Relaxed surfaces of Li3BP2O8 (C2/c)

Miller indices refer to the conventional cell with roughly a = 12.1 Å, b = 9.8 Å, c = 9.3 Å, beta = 92.3°. A slab's termination, or an adsorbate's site, needn't be the most stable one. Unless it was free, the lattice is the bulk crystal's, which may come from another functional.

A (10-1) slab (12 B, 36 Li, 96 O and 24 P atoms), relaxed in r2SCAN with the first 60 atoms held:
168
Lattice="9.6457 0 0 0 14.4118 0 0 0 26.3866" pbc="T T F"
Li 3.291 6.388 11.139
Li 8.915 6.388 11.139
Li 1.531 13.593 11.139
Li 5.553 13.593 11.139
Li 8.616 0.393 11.557
Li 5.853 7.599 11.557
O 0.848 1.079 11.658
O 3.975 8.285 11.658
O 0.686 3.593 11.764
O 4.137 10.799 11.764
O 6.71 0.572 11.874
B 3.924 1.734 11.947
O 7.759 7.778 11.874
B 0.898 8.94 11.947
O 3.797 0.295 12.114
O 1.025 7.501 12.114
P 1.234 2.303 12.462
O 2.794 2.504 12.487
O 5.531 5.8 12.511
P 3.589 9.509 12.462
O 2.029 9.71 12.487
O 8.937 13.006 12.511
O 5.063 2.324 12.688
Li 3.927 4.354 12.722
O 9.405 9.53 12.688
Li 0.896 11.559 12.722
O 2.622 5.743 12.893
O 2.2 12.949 12.893
P 6.348 1.482 13.023
P 8.121 8.688 13.023
P 1.525 6.643 13.363
P 3.298 13.848 13.363
O 7.445 2.381 13.494
O 7.023 9.587 13.494
Li 8.75 3.771 13.665
O 0.24 5.8 13.699
Li 5.719 10.977 13.665
O 4.582 13.006 13.699
O 0.708 2.324 13.876
O 7.616 5.62 13.9
P 6.057 5.822 13.925
O 4.114 9.53 13.876
O 6.852 12.826 13.9
P 8.412 13.027 13.925
O 5.848 0.623 14.273
O 8.62 7.829 14.273
B 8.747 6.39 14.44
B 5.721 13.596 14.44
O 2.936 0.346 14.512
O 1.887 7.552 14.512
O 5.509 4.531 14.623
O 8.96 11.737 14.623
O 5.671 7.045 14.728
O 8.797 14.251 14.728
Li 1.03 0.526 14.83
Li 3.793 7.732 14.83
Li 4.092 1.737 15.248
Li 8.114 1.737 15.248
Li 0.73 8.943 15.248
Li 6.354 8.943 15.248
Li 3.594 5.006 7.458
Li 1.228 12.212 7.458
O 5.415 5.641 7.578
O 9.053 12.847 7.578
O 1.789 5.351 7.723
O 3.033 12.557 7.723
O 9.428 0.936 7.78
Li 5.836 3.887 7.777
O 5.041 8.142 7.78
Li 8.633 11.093 7.777
O 8.287 4.951 8.137
O 7.389 7.197 8.103
O 6.181 12.157 8.137
O 7.08 14.403 8.103
B 8.405 6.318 8.255
P 5.736 6.942 8.31
B 6.063 13.524 8.255
P 8.733 14.148 8.31
O 4.129 3.26 8.396
O 0.694 10.466 8.396
O 9.611 6.921 8.627
O 4.857 14.127 8.627
P 1.405 6.154 8.91
P 3.417 13.36 8.91
O 6.945 3.056 9.039
O 7.523 10.262 9.039
Li 1.059 1.34 9.147
Li 3.764 8.546 9.147
Li 5.765 1.584 9.225
Li 8.704 8.79 9.225
P 8.06 3.992 9.412
O 2.382 7.16 9.417
P 6.409 11.198 9.412
O 2.441 14.366 9.417
O 9.386 3.223 9.607
O 5.082 10.429 9.607
O 2.029 3.086 9.768
P 3.584 3.285 9.803
O 5.614 6.789 9.823
O 2.794 10.291 9.768
P 1.239 10.491 9.803
O 8.854 13.995 9.823
O 0.954 5.27 10.151
O 3.869 12.476 10.151
B 0.878 3.821 10.329
B 3.944 11.027 10.329
O 4.161 1.992 10.507
O 0.662 9.198 10.507
O 3.951 4.496 10.63
O 7.77 4.91 10.574
O 0.872 11.702 10.63
O 6.698 12.115 10.574
Li 5.847 5.172 10.77
Li 8.621 12.377 10.77
Li 0.917 2.919 15.699
Li 3.906 10.125 15.699
O 2.867 3.088 15.809
O 8.67 3.639 15.795
O 1.956 10.294 15.809
O 5.798 10.844 15.795
O 8.896 6.147 15.877
O 5.572 13.352 15.877
B 5.632 4.273 16.045
B 8.837 11.479 16.045
O 5.728 2.824 16.222
O 8.74 10.03 16.222
O 0.611 1.212 16.612
P 8.319 4.874 16.599
O 6.735 5.065 16.643
O 4.212 8.418 16.612
P 6.149 12.08 16.599
O 7.733 12.271 16.643
O 4.466 4.796 16.785
Li 5.822 7.044 16.809
O 0.357 12.002 16.785
Li 8.646 14.25 16.809
P 3.079 4.056 16.945
P 1.744 11.262 16.945
O 7.194 1.062 17.154
O 2.013 5.039 17.206
O 7.275 8.268 17.154
O 2.81 12.244 17.206
P 6.155 2.054 17.55
P 8.313 9.26 17.55
Li 0.708 6.209 17.722
Li 4.115 13.414 17.722
O 4.764 1.237 17.89
O 0.058 8.443 17.89
O 8.82 4.949 18.01
O 5.648 12.155 18.01
P 0.831 1.027 18.126
P 3.991 8.233 18.126
B 3.492 1.774 18.154
B 1.331 8.98 18.154
O 2.5 0.856 18.268
O 3.339 3.143 18.254
O 2.323 8.062 18.268
O 1.484 10.349 18.254
O 4.604 6.911 18.542
O 0.219 14.117 18.542
O 6.474 3.027 18.644
Li 5.273 5.162 18.593
O 7.994 10.233 18.644
Li 9.196 12.368 18.593
O 0.436 2.216 18.937
Li 8.559 3.257 18.912
O 4.387 9.422 18.937
Li 5.91 10.463 18.912
